Relaxed structures from a DFT study of Zn on Si's site in Si (Fd-3m)

They can include metastable forms, forms that only their symmetry keeps from distorting, and reference structures, such as a clean host or a free molecule. Many lattices were held, and may come from another functional. Learned potentials proposed many of the starting structures, and made any amorphous part.

A supercell with the defect (215 Si and 1 Zn atoms), relaxed in HSE06:
216
Lattice="16.3327 0 0 0 0 16.3327 0 -16.3327 0" pbc="T T T"
Si 6.126 -15.654 0.679
Si 11.562 -15.654 0.673
Si 0.676 -15.649 0.673
Si 3.408 -12.924 0.671
Si 8.84 -12.927 0.669
Si 14.288 -12.927 0.674
Si 0.681 -10.199 0.672
Si 6.126 -10.204 0.682
Si 11.57 -10.207 0.675
Si 3.401 -7.478 0.685
Si 8.847 -7.486 0.68
Si 14.29 -7.483 0.677
Si 0.68 -4.76 0.688
Si 6.122 -4.761 0.682
Si 11.566 -4.769 0.684
Si 3.399 -2.04 0.684
Si 8.843 -2.043 0.684
Si 14.286 -2.046 0.674
Si 4.774 -14.279 2.032
Si 10.188 -14.294 2.021
Si 15.649 -14.287 2.035
Si 2.049 -11.558 2.026
Si 7.49 -11.565 2.039
Si 12.927 -11.568 2.037
Si 4.763 -8.841 2.043
Si 10.21 -8.846 2.042
Si 15.653 -8.838 2.032
Si 7.483 -6.122 2.044
Si 12.931 -6.126 2.045
Si 4.756 -3.398 2.048
Si 10.206 -3.402 2.045
Si 2.033 -0.669 2.046
Si 7.481 -0.679 2.046
Si 12.922 -0.686 2.03
Si 2.037 -6.119 2.052
Si 15.642 -3.393 2.05
Si 8.846 -15.654 3.402
Si 3.421 -15.647 3.383
Si 14.27 -15.642 3.382
Si 0.681 -12.91 3.376
Si 6.133 -12.925 3.4
Si 11.536 -12.93 3.367
Si 3.404 -10.205 3.402
Si 8.847 -10.203 3.402
Si 14.295 -10.198 3.383
Si 0.679 -7.489 3.407
Si 6.122 -7.479 3.404
Si 11.572 -7.489 3.406
Si 3.395 -4.752 3.411
Si 8.846 -4.763 3.405
Si 14.289 -4.762 3.41
Si 0.673 -2.021 3.414
Si 6.12 -2.04 3.406
Si 11.569 -2.041 3.405
Si 12.881 -14.285 4.721
Si 2.069 -14.246 4.734
Si 15.64 -11.565 4.741
Si 7.487 -14.29 4.762
Si 4.777 -11.559 4.758
Si 10.205 -11.572 4.76
Si 2.036 -8.856 4.769
Si 12.936 -8.856 4.766
Si 7.488 -8.839 4.762
Si 4.754 -6.12 4.768
Si 10.212 -6.122 4.767
Si 15.651 -6.126 4.766
Si 2.026 -3.385 4.779
Si 7.48 -3.401 4.768
Si 12.933 -3.393 4.771
Si 4.757 -0.667 4.771
Si 10.206 -0.68 4.766
Si 15.618 -0.638 4.785
Si 0.741 -15.622 6.045
Si 14.298 -12.981 6.016
Si 11.571 -15.658 6.126
Si 6.13 -15.648 6.128
Si 3.423 -12.91 6.127
Si 8.848 -12.931 6.125
Si 0.681 -10.231 6.127
Si 6.132 -10.2 6.124
Si 11.586 -10.234 6.123
Si 3.399 -7.489 6.126
Si 8.853 -7.486 6.123
Si 14.294 -7.491 6.127
Si 0.673 -4.761 6.132
Si 6.116 -4.76 6.125
Si 11.572 -4.761 6.129
Si 3.384 -2.015 6.131
Si 8.848 -2.045 6.126
Si 14.278 -2.024 6.147
Si 4.768 -14.286 7.488
Si 10.208 -14.296 7.484
Si 2.064 -11.563 7.504
Si 7.488 -11.567 7.484
Si 12.966 -11.626 7.465
Si 10.218 -8.858 7.484
Si 15.657 -8.86 7.481
Si 4.774 -8.836 7.486
Si 2.038 -6.126 7.486
Si 7.484 -6.125 7.489
Si 12.933 -6.126 7.486
Si 4.75 -3.39 7.495
Si 10.196 -3.416 7.49
Si 15.647 -3.393 7.489
Si 7.488 -0.682 7.488
Si 12.905 -0.684 7.522
Si 2.007 -0.628 7.517
Zn 15.572 -14.239 7.579
Si 8.849 -15.655 8.849
Si 0.781 -12.972 8.847
Si 11.588 -12.953 8.844
Si 6.13 -12.927 8.85
Si 14.313 -10.251 8.83
Si 3.423 -10.195 8.844
Si 8.853 -10.212 8.845
Si 0.679 -7.493 8.845
Si 6.129 -7.482 8.848
Si 11.58 -7.499 8.843
Si 3.394 -4.761 8.849
Si 8.846 -4.776 8.849
Si 14.289 -4.761 8.849
Si 11.548 -2.057 8.847
Si 14.262 -15.675 8.873
Si 3.415 -15.637 8.866
Si 0.655 -2.022 8.858
Si 6.129 -2.044 8.851
Si 7.487 -14.293 10.209
Si 12.904 -14.33 10.237
Si 4.768 -11.567 10.212
Si 10.218 -11.578 10.2
Si 15.68 -11.615 10.185
Si 2.042 -8.854 10.205
Si 12.945 -8.872 10.194
Si 7.49 -8.846 10.207
Si 4.761 -6.124 10.208
Si 10.214 -6.135 10.206
Si 15.652 -6.126 10.204
Si 2.034 -3.391 10.204
Si 7.486 -3.412 10.211
Si 12.927 -3.401 10.211
Si 4.77 -0.683 10.213
Si 10.201 -0.688 10.215
Si 15.615 -0.682 10.233
Si 2.084 -14.277 10.26
Si 0.679 -15.654 11.566
Si 6.129 -15.653 11.574
Si 11.544 -15.66 11.596
Si 14.296 -12.951 11.551
Si 3.439 -12.928 11.604
Si 8.853 -12.934 11.566
Si 0.684 -10.226 11.56
Si 6.131 -10.206 11.568
Si 11.578 -10.218 11.561
Si 3.4 -7.486 11.567
Si 8.852 -7.489 11.568
Si 14.295 -7.499 11.559
Si 0.677 -4.76 11.566
Si 6.122 -4.766 11.571
Si 11.571 -4.77 11.565
Si 14.29 -2.056 11.589
Si 3.4 -2.039 11.569
Si 8.842 -2.048 11.572
Si 10.192 -14.295 12.947
Si 15.654 -14.294 12.931
Si 2.047 -11.569 12.935
Si 7.492 -11.569 12.927
Si 12.938 -11.578 12.921
Si 10.213 -8.852 12.925
Si 15.655 -8.854 12.924
Si 4.764 -8.844 12.928
Si 2.04 -6.121 12.927
Si 7.486 -6.126 12.931
Si 12.931 -6.135 12.923
Si 4.76 -3.402 12.931
Si 10.208 -3.409 12.929
Si 15.647 -3.416 12.942
Si 2.038 -0.679 12.931
Si 7.484 -0.685 12.934
Si 12.923 -0.688 12.938
Si 4.786 -14.293 12.951
Si 3.403 -15.653 14.291
Si 8.836 -15.657 14.3
Si 14.289 -15.654 14.289
Si 0.68 -12.93 14.29
Si 6.138 -12.928 14.297
Si 11.571 -12.933 14.286
Si 3.405 -10.202 14.293
Si 8.852 -10.209 14.288
Si 14.293 -10.211 14.285
Si 0.682 -7.483 14.287
Si 6.125 -7.485 14.291
Si 11.571 -7.49 14.287
Si 3.401 -4.763 14.292
Si 8.846 -4.765 14.291
Si 14.289 -4.777 14.292
Si 0.68 -2.045 14.29
Si 6.12 -2.042 14.293
Si 11.564 -2.049 14.295
Si 2.043 -14.29 15.65
Si 12.928 -14.293 15.65
Si 4.77 -11.563 15.648
Si 10.211 -11.569 15.648
Si 15.653 -11.567 15.649
Si 12.932 -8.847 15.648
Si 15.649 -0.683 15.649
Si 7.483 -14.29 15.656
Si 2.044 -8.837 15.651
Si 7.487 -8.846 15.652
Si 4.761 -6.122 15.655
Si 10.207 -6.127 15.651
Si 15.65 -6.124 15.656
Si 2.038 -3.402 15.657
Si 7.482 -3.401 15.655
Si 12.925 -3.414 15.65
Si 4.759 -0.679 15.657
Si 10.202 -0.685 15.653
